Relaxed structures from a DFT study of S substituting for Al at the Σ7 (321)[-111] symmetric tilt grain boundary in CsCl-type RuAl

They can include metastable forms and reference structures, such as a clean host or a free molecule. Learned potentials proposed many of the starting structures, and made any amorphous part.

A periodic cell (Al89Ru90S), relaxed in r2SCAN with the first 24 atoms held:
180
Lattice="8.6113 -6.4441 0 6.889 6.4441 0 0 0 24.3946" pbc="T T T"
Ru 3.424 -1.049 1.202
Ru 8.591 -1.049 1.202
Ru 13.757 -1.049 1.202
Al 6.037 -1.088 1.291
Al 11.203 -1.088 1.291
Al 7.759 5.356 1.291
Al 5.936 -0.895 22.916
Al 11.103 -0.895 22.916
Al 7.659 5.549 22.916
Ru 3.324 -0.909 22.984
Ru 8.491 -0.909 22.984
Ru 13.658 -0.909 22.984
Al 4.276 -3.051 24.081
Al 9.443 -3.051 24.081
Al 5.999 3.393 24.081
Ru 6.864 -3.088 24.207
Ru 12.03 -3.088 24.207
Ru 8.586 3.356 24.207
Al 7.646 -5.486 24.324
Al 4.201 0.958 24.324
Al 9.368 0.958 24.324
Ru 1.652 1.001 24.379
Ru 6.818 1.001 24.379
Ru 11.985 1.001 24.379
Ru 8.754 -5.124 2.078
Ru 5.31 1.319 2.076
Ru 10.477 1.32 2.077
Al 2.759 1.316 2.183
Al 7.926 1.313 2.184
Al 13.094 1.317 2.185
Ru 5.09 -2.874 2.713
Ru 10.257 -2.872 2.713
Ru 6.811 3.57 2.711
Al 7.681 -2.84 2.773
Al 4.235 3.603 2.768
Al 9.4 3.602 2.765
Ru 1.731 -0.535 3.622
Al 4.326 -0.537 3.634
Ru 6.898 -0.536 3.625
Al 9.493 -0.536 3.64
Ru 12.064 -0.534 3.622
Al 14.659 -0.537 3.636
Ru 6.95 -4.651 4.468
Al 9.541 -4.659 4.492
Ru 3.503 1.791 4.463
Al 6.095 1.781 4.49
Ru 8.67 1.791 4.464
Al 11.259 1.776 4.493
Ru 3.441 -2.371 5.18
Al 6.009 -2.378 5.168
Ru 8.611 -2.366 5.194
Al 11.176 -2.378 5.164
Ru 5.165 4.074 5.184
Al 7.73 4.066 5.166
Al 2.605 -0.062 6.012
Ru 5.188 -0.065 6.013
Al 7.771 -0.065 6.021
Ru 10.353 -0.072 6.028
Al 12.936 -0.066 6.01
Ru 6.913 6.384 6.015
Al 7.821 -4.184 6.867
Ru 10.384 -4.194 6.864
Al 4.367 2.248 6.861
Ru 6.935 2.243 6.856
Al 9.531 2.244 6.863
Ru 12.102 2.245 6.856
Al 4.302 -1.9 7.561
Ru 6.894 -1.918 7.582
Al 9.476 -1.903 7.614
Ru 12.051 -1.917 7.574
Al 6.031 4.547 7.561
Ru 8.62 4.532 7.569
Al 0.874 0.393 8.406
Ru 3.466 0.41 8.401
Al 6.042 0.381 8.397
Ru 8.64 0.396 8.417
Al 11.202 0.375 8.409
Ru 13.806 0.427 8.387
Al 7.864 2.734 9.246
Al 6.137 -3.718 9.27
Ru 8.714 -3.704 9.322
Al 11.298 -3.689 9.267
Ru 5.264 2.722 9.288
Ru 10.435 2.725 9.279
Al 12.935 -1.447 9.811
Al 2.515 -1.455 9.893
Al 7.69 -1.451 9.889
Ru 5.111 -1.478 9.97
Ru 6.867 4.961 9.978
Ru 10.373 -1.444 10.196
Al 7.786 -5.529 10.715
Al 4.348 0.934 10.722
Al 9.468 0.973 10.719
Ru 12.084 0.892 10.791
Ru 1.806 0.964 10.803
Ru 6.936 0.979 10.8
Ru 6.842 -3.37 12.048
Al 9.386 -3.411 12.027
Al 11.178 3.038 11.984
Al 6 3.121 12.031
Ru 11.954 -3.279 12.09
Ru 8.536 -0.965 12.142
Ru 13.731 -0.954 12.136
Al 6.062 -0.936 12.124
S 11.489 -0.949 12.114
Ru 8.597 3.114 12.054
Al 7.808 5.523 12.125
Ru 3.477 -0.974 12.154
Ru 1.77 1.033 13.411
Ru 6.905 1.049 13.404
Ru 12.059 0.985 13.408
Al 7.755 -5.434 13.495
Al 4.313 1.049 13.492
Al 9.441 1.076 13.497
Ru 10.341 -1.339 14.025
Ru 5.049 -1.355 14.281
Ru 6.815 5.071 14.275
Al 2.447 -1.339 14.376
Al 7.63 -1.331 14.371
Al 12.88 -1.321 14.44
Al 6.102 -3.618 14.943
Ru 8.681 -3.585 14.87
Ru 5.235 2.846 14.916
Ru 10.411 2.849 14.921
Al 11.263 -3.596 14.958
Al 7.827 2.827 14.974
Al 0.838 0.522 15.823
Ru 3.433 0.53 15.825
Al 6.009 0.517 15.829
Ru 8.609 0.516 15.804
Al 11.168 0.502 15.806
Ru 13.772 0.55 15.835
Ru 6.842 -1.795 16.645
Al 9.427 -1.786 16.612
Al 4.25 -1.781 16.683
Ru 11.999 -1.793 16.652
Al 5.978 4.668 16.68
Ru 8.567 4.651 16.666
Al 7.774 -4.055 17.357
Ru 10.333 -4.069 17.364
Al 4.32 2.378 17.365
Ru 6.887 2.369 17.376
Al 9.487 2.371 17.361
Ru 12.053 2.367 17.371
Ru 8.587 -6.368 18.211
Al 2.558 0.074 18.211
Ru 5.141 0.071 18.212
Al 7.726 0.07 18.2
Ru 10.306 0.062 18.193
Al 12.889 0.069 18.212
Ru 3.393 -2.235 19.05
Al 5.965 -2.239 19.042
Ru 8.564 -2.228 19.029
Al 11.131 -2.238 19.047
Ru 5.117 4.211 19.045
Al 7.684 4.207 19.05
Ru 6.879 -4.513 19.765
Al 9.468 -4.52 19.758
Ru 3.433 1.93 19.772
Al 6.023 1.92 19.762
Ru 8.601 1.929 19.77
Al 11.188 1.913 19.756
Ru 1.681 -0.383 20.594
Al 4.273 -0.367 20.596
Ru 6.849 -0.385 20.589
Al 9.441 -0.368 20.588
Ru 12.014 -0.384 20.593
Al 14.606 -0.367 20.594
Al 7.632 -2.705 21.44
Al 4.185 3.737 21.447
Ru 5.06 -2.697 21.468
Ru 10.226 -2.694 21.468
Ru 6.782 3.748 21.471
Al 9.351 3.736 21.451
Al 2.628 1.489 22.096
Al 7.795 1.485 22.094
Al 12.963 1.488 22.093
Ru 8.637 -4.944 22.174
Ru 5.194 1.498 22.176
Ru 10.361 1.498 22.175

A periodic cell (Al89Ru90S), relaxed in r2SCAN with the first 24 atoms held:
180
Lattice="8.6113 -6.4441 0 6.889 6.4441 0 0 0 24.3946" pbc="T T T"
Ru 3.424 -1.049 1.202
Ru 8.591 -1.049 1.202
Ru 13.757 -1.049 1.202
Al 6.037 -1.088 1.291
Al 11.203 -1.088 1.291
Al 7.759 5.356 1.291
Al 5.936 -0.895 22.916
Al 11.103 -0.895 22.916
Al 7.659 5.549 22.916
Ru 3.324 -0.909 22.984
Ru 8.491 -0.909 22.984
Ru 13.658 -0.909 22.984
Al 4.276 -3.051 24.081
Al 9.443 -3.051 24.081
Al 5.999 3.393 24.081
Ru 6.864 -3.088 24.207
Ru 12.03 -3.088 24.207
Ru 8.586 3.356 24.207
Al 7.646 -5.486 24.324
Al 4.201 0.958 24.324
Al 9.368 0.958 24.324
Ru 1.652 1.001 24.379
Ru 6.818 1.001 24.379
Ru 11.985 1.001 24.379
Ru 8.748 -5.148 2.08
Ru 5.304 1.296 2.08
Ru 10.471 1.295 2.081
Al 2.752 1.291 2.188
Al 7.92 1.289 2.189
Al 13.086 1.288 2.191
Ru 5.093 -2.897 2.702
Ru 10.26 -2.896 2.704
Ru 6.816 3.547 2.702
Al 7.68 -2.865 2.755
Al 4.236 3.58 2.758
Al 9.402 3.579 2.756
Ru 1.729 -0.569 3.624
Al 4.323 -0.57 3.635
Ru 6.895 -0.568 3.625
Al 9.49 -0.571 3.638
Ru 12.061 -0.57 3.628
Al 14.655 -0.571 3.633
Ru 6.949 -4.688 4.466
Al 9.54 -4.7 4.487
Al 6.094 1.744 4.487
Al 11.262 1.743 4.488
Ru 3.503 1.757 4.463
Ru 8.672 1.755 4.465
Ru 3.439 -2.413 5.178
Al 6.006 -2.417 5.165
Ru 8.604 -2.416 5.18
Al 11.173 -2.419 5.173
Ru 5.161 4.033 5.183
Al 7.726 4.025 5.161
Al 2.6 -0.113 6.009
Ru 5.185 -0.111 6.014
Al 7.766 -0.116 6.011
Ru 10.352 -0.112 6.019
Al 12.933 -0.113 6.014
Ru 6.904 6.332 6.012
Al 7.808 -4.251 6.869
Ru 10.377 -4.256 6.856
Al 4.359 2.198 6.858
Ru 6.933 2.192 6.851
Al 9.533 2.198 6.865
Ru 12.103 2.195 6.854
Al 4.299 -1.959 7.565
Ru 6.888 -1.976 7.585
Al 9.461 -1.972 7.557
Ru 12.064 -1.966 7.589
Al 6.025 4.487 7.573
Ru 8.612 4.472 7.571
Al 0.862 0.314 8.39
Ru 3.461 0.338 8.395
Al 6.039 0.322 8.392
Ru 8.636 0.338 8.391
Al 11.214 0.337 8.403
Ru 13.792 0.336 8.401
Al 11.306 -3.781 9.249
Al 7.863 2.67 9.247
Al 6.134 -3.784 9.269
Ru 8.698 -3.81 9.304
Ru 5.255 2.652 9.271
Ru 10.43 2.667 9.29
Al 2.508 -1.521 9.904
Al 7.695 -1.531 9.915
Ru 10.294 -1.549 9.929
Ru 5.119 -1.536 9.978
Al 12.885 -1.525 9.966
Ru 6.847 4.892 9.993
Al 7.769 -5.66 10.735
Al 4.354 0.853 10.708
Al 9.528 0.854 10.711
Ru 1.78 0.874 10.775
Ru 6.978 0.875 10.763
Ru 12.135 0.865 10.797
Al 6.039 3.035 11.84
Al 9.472 -3.392 11.926
Ru 3.419 3.035 11.937
Ru 6.888 -3.395 12.017
Al 11.208 2.992 11.969
Ru 8.617 3.076 12.005
Al 6.084 -0.968 12.132
Al 11.164 -0.979 12.07
Al 7.757 5.464 12.144
Ru 3.466 -1.038 12.177
Ru 8.611 -1.005 12.194
Ru 13.693 -1.103 12.381
Al 7.84 -5.344 13.44
Ru 1.787 1.024 13.37
Ru 12.112 0.991 13.447
Ru 6.914 1.068 13.389
Al 9.495 1.042 13.478
Al 4.341 1.08 13.472
Ru 5.05 -1.284 14.291
Ru 10.406 -1.294 14.314
Al 2.448 -1.27 14.404
Al 7.616 -1.261 14.393
Ru 6.862 5.192 14.356
S 12.721 -1.17 14.474
Ru 5.128 3.113 14.725
Al 6.082 -3.585 14.949
Ru 8.653 -3.515 14.872
Al 7.79 2.873 14.948
Ru 10.386 2.909 14.872
Al 11.19 -3.646 14.976
Ru 13.748 0.485 15.749
Al 0.865 0.614 15.843
Ru 3.467 0.591 15.821
Al 6.012 0.612 15.798
Ru 8.595 0.584 15.815
Al 11.117 0.654 15.88
Ru 6.834 -1.747 16.649
Ru 12.061 -1.739 16.586
Al 4.255 -1.751 16.682
Al 9.426 -1.736 16.663
Al 6.041 4.685 16.748
Ru 8.584 4.698 16.673
Al 7.771 -4.02 17.34
Ru 10.34 -4.013 17.387
Al 4.323 2.44 17.353
Ru 6.885 2.407 17.366
Al 9.491 2.422 17.362
Ru 12.072 2.41 17.381
Ru 8.58 -6.316 18.205
Al 2.559 0.116 18.211
Ru 5.143 0.12 18.196
Al 7.726 0.101 18.207
Ru 10.309 0.1 18.214
Al 12.892 0.101 18.202
Ru 3.399 -2.201 19.05
Al 5.966 -2.196 19.049
Ru 8.562 -2.203 19.039
Al 11.137 -2.196 19.043
Ru 5.112 4.241 19.052
Al 7.689 4.243 19.052
Ru 6.874 -4.485 19.764
Al 9.466 -4.495 19.768
Al 6.021 1.945 19.762
Al 11.184 1.945 19.762
Ru 3.433 1.96 19.771
Ru 8.594 1.956 19.768
Ru 1.683 -0.361 20.595
Ru 6.848 -0.361 20.596
Ru 12.018 -0.36 20.597
Al 4.276 -0.34 20.59
Al 9.439 -0.344 20.596
Al 14.609 -0.34 20.594
Al 7.628 -2.694 21.442
Al 9.348 3.75 21.444
Ru 5.057 -2.68 21.468
Ru 10.224 -2.679 21.465
Al 4.181 3.75 21.451
Ru 6.779 3.764 21.469
Al 2.63 1.502 22.096
Al 7.798 1.503 22.096
Al 12.965 1.504 22.097
Ru 8.638 -4.932 22.18
Ru 5.194 1.511 22.18
Ru 10.36 1.512 22.177

A periodic cell (Al89Ru90S), relaxed in r2SCAN with the first 24 atoms held:
180
Lattice="8.6113 -6.4441 0 6.889 6.4441 0 0 0 24.3946" pbc="T T T"
Ru 3.424 -1.049 1.202
Ru 8.591 -1.049 1.202
Ru 13.757 -1.049 1.202
Al 6.037 -1.088 1.291
Al 11.203 -1.088 1.291
Al 7.759 5.356 1.291
Al 5.936 -0.895 22.916
Al 11.103 -0.895 22.916
Al 7.659 5.549 22.916
Ru 3.324 -0.909 22.984
Ru 8.491 -0.909 22.984
Ru 13.658 -0.909 22.984
Al 4.276 -3.051 24.081
Al 9.443 -3.051 24.081
Al 5.999 3.393 24.081
Ru 6.864 -3.088 24.207
Ru 12.03 -3.088 24.207
Ru 8.586 3.356 24.207
Al 7.646 -5.486 24.324
Al 4.201 0.958 24.324
Al 9.368 0.958 24.324
Ru 1.652 1.001 24.379
Ru 6.818 1.001 24.379
Ru 11.985 1.001 24.379
Ru 8.759 -5.12 2.072
Ru 5.316 1.326 2.075
Ru 10.482 1.327 2.073
Al 2.765 1.32 2.182
Al 7.932 1.324 2.183
Al 13.098 1.323 2.181
Ru 5.096 -2.867 2.715
Ru 10.264 -2.869 2.712
Ru 6.82 3.576 2.719
Al 7.686 -2.836 2.767
Al 4.242 3.607 2.767
Al 9.408 3.609 2.77
Ru 1.741 -0.53 3.623
Al 4.336 -0.528 3.636
Ru 6.907 -0.528 3.622
Al 9.502 -0.527 3.632
Ru 12.074 -0.528 3.62
Al 14.669 -0.528 3.634
Al 9.549 -4.655 4.483
Ru 6.959 -4.643 4.46
Ru 3.516 1.799 4.462
Al 6.108 1.789 4.492
Ru 8.683 1.803 4.466
Al 11.273 1.79 4.488
Ru 3.457 -2.359 5.188
Al 6.022 -2.368 5.167
Ru 8.623 -2.358 5.18
Al 11.19 -2.366 5.162
Ru 5.181 4.085 5.18
Al 7.752 4.08 5.184
Al 2.619 -0.058 6.018
Ru 5.205 -0.054 6.02
Al 7.787 -0.051 6.015
Ru 10.371 -0.051 6.013
Al 12.955 -0.051 6.009
Ru 6.928 6.393 6.013
Ru 10.396 -4.186 6.842
Al 7.823 -4.18 6.854
Al 4.382 2.259 6.856
Ru 6.957 2.259 6.859
Al 9.549 2.266 6.87
Ru 12.116 2.256 6.856
Al 4.326 -1.892 7.577
Ru 6.909 -1.897 7.574
Al 9.489 -1.887 7.56
Ru 12.082 -1.897 7.568
Ru 8.649 4.548 7.609
Al 6.053 4.562 7.562
Al 0.9 0.405 8.391
Ru 3.492 0.413 8.405
Al 6.073 0.408 8.409
Ru 8.66 0.418 8.405
Al 11.228 0.398 8.403
Ru 13.821 0.425 8.399
Al 6.158 -3.689 9.248
Al 11.332 -3.691 9.222
Ru 8.725 -3.702 9.269
Al 7.886 2.748 9.27
Ru 10.453 2.744 9.303
Ru 5.288 2.757 9.264
Al 7.704 -1.447 9.893
Al 12.867 -1.428 9.883
Ru 10.306 -1.476 9.981
Al 2.572 -1.434 9.99
Ru 5.148 -1.45 9.994
Ru 6.882 5.002 9.973
Al 7.832 -5.497 10.716
Al 9.568 0.946 10.727
Al 4.437 0.969 10.684
Ru 1.831 0.992 10.755
Ru 7.016 0.957 10.824
Ru 12.156 0.994 10.804
Al 6.115 3.153 11.828
Al 9.478 -3.359 11.945
Ru 6.895 -3.341 12.044
Al 4.325 -3.23 11.972
Al 6.144 -0.961 12.132
Al 11.271 -0.911 12.119
Ru 13.803 -0.947 12.142
Ru 3.462 3.103 12.084
Ru 8.668 3.194 12.082
Al 7.83 5.573 12.116
Ru 8.671 -0.957 12.163
Ru 3.554 -0.72 12.279
Ru 6.88 1.037 13.414
Ru 1.722 1.086 13.434
Ru 12.041 1.07 13.401
Al 7.692 -5.385 13.498
Al 9.414 1.085 13.489
S 3.983 1.26 13.474
Ru 6.746 5.075 14.245
Al 2.378 -1.452 14.325
Ru 5.056 -1.436 14.293
Ru 10.192 -1.32 14.268
Al 7.584 -1.336 14.374
Al 12.749 -1.331 14.361
Ru 5.154 2.742 14.748
Ru 8.633 -3.588 14.913
Ru 10.4 2.828 14.934
Al 6.089 -3.629 14.989
Al 7.776 2.821 14.977
Al 11.146 -3.538 15.078
Ru 3.452 0.521 15.67
Al 0.822 0.509 15.819
Ru 8.59 0.523 15.822
Al 11.165 0.51 15.84
Ru 13.748 0.513 15.824
Al 6.02 0.474 15.859
Al 5.96 4.646 16.647
Ru 8.551 4.655 16.642
Al 4.225 -1.776 16.686
Ru 6.827 -1.811 16.674
Al 9.402 -1.794 16.681
Ru 12.007 -1.794 16.659
Al 4.291 2.349 17.325
Al 7.746 -4.082 17.367
Ru 10.308 -4.098 17.394
Ru 6.852 2.368 17.354
Al 9.457 2.377 17.371
Ru 12.029 2.369 17.388
Ru 8.572 -6.384 18.203
Al 2.547 0.063 18.186
Ru 5.111 0.071 18.201
Al 7.705 0.071 18.21
Ru 10.288 0.065 18.212
Al 12.879 0.072 18.216
Ru 3.375 -2.235 19.049
Ru 8.544 -2.24 19.049
Al 11.113 -2.241 19.048
Ru 5.096 4.198 19.029
Al 7.667 4.199 19.038
Al 5.943 -2.236 19.058
Ru 6.863 -4.515 19.775
Al 9.449 -4.535 19.772
Ru 3.42 1.926 19.76
Al 6.009 1.915 19.756
Ru 8.581 1.928 19.769
Al 11.171 1.915 19.767
Ru 1.671 -0.391 20.586
Al 4.263 -0.369 20.594
Ru 6.835 -0.388 20.592
Al 9.426 -0.369 20.594
Ru 12.003 -0.387 20.594
Al 14.594 -0.375 20.586
Al 4.178 3.736 21.443
Ru 5.051 -2.698 21.475
Al 7.621 -2.709 21.453
Ru 10.219 -2.698 21.472
Ru 6.773 3.747 21.468
Al 9.342 3.733 21.451
Al 2.622 1.482 22.089
Al 7.786 1.484 22.093
Al 12.954 1.483 22.096
Ru 8.631 -4.951 22.176
Ru 5.186 1.499 22.174
Ru 10.352 1.495 22.176

A periodic cell (Al89Ru90S), relaxed in r2SCAN with the first 24 atoms held:
180
Lattice="8.6113 -6.4441 0 6.889 6.4441 0 0 0 24.3946" pbc="T T T"
Ru 3.424 -1.049 1.202
Ru 8.591 -1.049 1.202
Ru 13.757 -1.049 1.202
Al 6.037 -1.088 1.291
Al 11.203 -1.088 1.291
Al 7.759 5.356 1.291
Al 5.936 -0.895 22.916
Al 11.103 -0.895 22.916
Al 7.659 5.549 22.916
Ru 3.324 -0.909 22.984
Ru 8.491 -0.909 22.984
Ru 13.658 -0.909 22.984
Al 4.276 -3.051 24.081
Al 9.443 -3.051 24.081
Al 5.999 3.393 24.081
Ru 6.864 -3.088 24.207
Ru 12.03 -3.088 24.207
Ru 8.586 3.356 24.207
Al 7.646 -5.486 24.324
Al 4.201 0.958 24.324
Al 9.368 0.958 24.324
Ru 1.652 1.001 24.379
Ru 6.818 1.001 24.379
Ru 11.985 1.001 24.379
Ru 8.75 -5.134 2.076
Ru 5.308 1.314 2.075
Ru 10.47 1.31 2.078
Al 2.757 1.312 2.184
Al 7.923 1.308 2.186
Al 13.088 1.304 2.184
Ru 5.091 -2.883 2.705
Ru 10.256 -2.879 2.707
Ru 6.811 3.566 2.708
Al 7.678 -2.849 2.761
Al 4.235 3.597 2.768
Al 9.401 3.594 2.764
Ru 1.727 -0.545 3.617
Al 4.321 -0.549 3.626
Ru 6.895 -0.545 3.621
Al 9.49 -0.544 3.639
Ru 12.061 -0.546 3.624
Al 14.655 -0.548 3.644
Ru 6.945 -4.661 4.46
Al 9.531 -4.679 4.48
Ru 3.502 1.783 4.463
Al 6.092 1.773 4.487
Ru 8.663 1.784 4.466
Al 11.255 1.766 4.485
Ru 3.441 -2.386 5.179
Al 6.005 -2.387 5.161
Ru 8.608 -2.384 5.178
Al 11.173 -2.387 5.17
Ru 5.162 4.058 5.193
Al 7.73 4.061 5.164
Al 2.595 -0.093 5.997
Ru 5.172 -0.075 5.998
Al 7.772 -0.076 6.013
Ru 10.354 -0.078 6.019
Al 12.94 -0.074 6.013
Ru 6.909 6.361 6.027
Ru 10.381 -4.235 6.834
Ru 12.1 2.23 6.843
Al 7.81 -4.22 6.856
Al 4.362 2.233 6.878
Ru 6.927 2.244 6.856
Al 9.528 2.236 6.867
Al 4.305 -1.924 7.56
Ru 6.903 -1.941 7.566
Al 9.479 -1.92 7.562
Ru 12.08 -1.922 7.581
Al 6.023 4.511 7.593
Ru 8.614 4.517 7.586
Al 6.107 0.355 8.296
Al 0.887 0.372 8.422
Ru 3.495 0.393 8.446
Ru 8.644 0.394 8.417
Al 11.221 0.379 8.394
Ru 13.81 0.38 8.414
Al 6.137 -3.727 9.228
Al 11.212 -3.646 9.172
Ru 8.687 -3.723 9.274
Al 7.811 2.697 9.261
Ru 10.434 2.707 9.294
Ru 5.145 2.615 9.451
Al 2.467 -1.566 9.917
Al 7.689 -1.471 9.904
Al 12.829 -1.469 9.923
Ru 5.146 -1.428 9.955
Ru 10.28 -1.441 9.983
Ru 6.82 4.924 10
S 4.375 0.722 10.517
Al 7.857 -5.51 10.712
Al 9.489 0.953 10.744
Ru 6.854 0.928 10.799
Ru 1.922 1.001 10.763
Ru 12.134 0.984 10.795
Al 9.481 -3.351 11.884
Ru 6.896 -3.364 12
Al 11.192 3.186 11.961
Al 11.257 -0.886 12.133
Ru 3.509 -0.812 12.061
Ru 8.616 3.134 12.056
Al 7.847 5.578 12.107
Ru 12.029 -3.244 12.158
Al 6.133 -1.006 12.172
Ru 8.652 -0.945 12.166
Ru 13.823 -0.9 12.151
Al 6.053 3.145 12.164
Ru 6.938 1.026 13.403
Ru 1.766 1.105 13.421
Ru 12.101 1.093 13.397
Al 7.777 -5.366 13.501
Al 4.352 1.074 13.497
Al 9.499 1.074 13.502
Ru 5.05 -1.359 14.294
Al 2.46 -1.308 14.3
Ru 10.212 -1.338 14.281
Ru 6.787 5.107 14.25
Al 7.612 -1.318 14.396
Al 12.77 -1.323 14.351
Ru 8.701 -3.57 14.931
Al 7.833 2.849 14.949
Ru 5.243 2.871 14.924
Ru 10.428 2.876 14.912
Al 6.126 -3.597 14.989
Al 11.291 -3.584 14.977
Al 0.848 0.528 15.824
Ru 3.439 0.54 15.811
Al 6.011 0.535 15.824
Ru 8.606 0.547 15.828
Al 11.18 0.535 15.825
Ru 13.774 0.538 15.815
Ru 8.573 4.667 16.626
Al 4.25 -1.765 16.694
Ru 6.841 -1.776 16.674
Al 9.421 -1.762 16.69
Ru 12.014 -1.771 16.656
Al 5.981 4.675 16.668
Al 7.767 -4.058 17.367
Ru 10.334 -4.061 17.376
Al 4.321 2.39 17.362
Ru 6.892 2.384 17.372
Al 9.49 2.397 17.363
Ru 12.055 2.383 17.38
Ru 8.59 -6.363 18.206
Al 2.561 0.08 18.202
Ru 5.145 0.088 18.212
Al 7.73 0.087 18.216
Ru 10.313 0.087 18.213
Al 12.899 0.086 18.209
Al 11.132 -2.228 19.047
Ru 5.118 4.223 19.043
Al 7.691 4.219 19.034
Ru 3.393 -2.223 19.052
Al 5.962 -2.227 19.056
Ru 8.561 -2.223 19.052
Ru 6.88 -4.505 19.773
Al 9.467 -4.519 19.761
Ru 3.434 1.939 19.769
Al 6.025 1.931 19.763
Ru 8.602 1.942 19.772
Al 11.191 1.928 19.767
Ru 1.681 -0.378 20.591
Al 4.274 -0.358 20.597
Ru 6.848 -0.375 20.597
Al 9.441 -0.358 20.597
Ru 12.016 -0.378 20.593
Al 14.608 -0.359 20.593
Al 4.185 3.741 21.447
Ru 5.059 -2.691 21.472
Al 7.628 -2.703 21.451
Ru 10.226 -2.692 21.469
Al 9.35 3.741 21.452
Ru 6.781 3.755 21.466
Al 2.629 1.491 22.095
Al 7.796 1.494 22.096
Al 12.962 1.491 22.096
Ru 8.638 -4.942 22.177
Ru 5.194 1.503 22.177
Ru 10.36 1.502 22.178
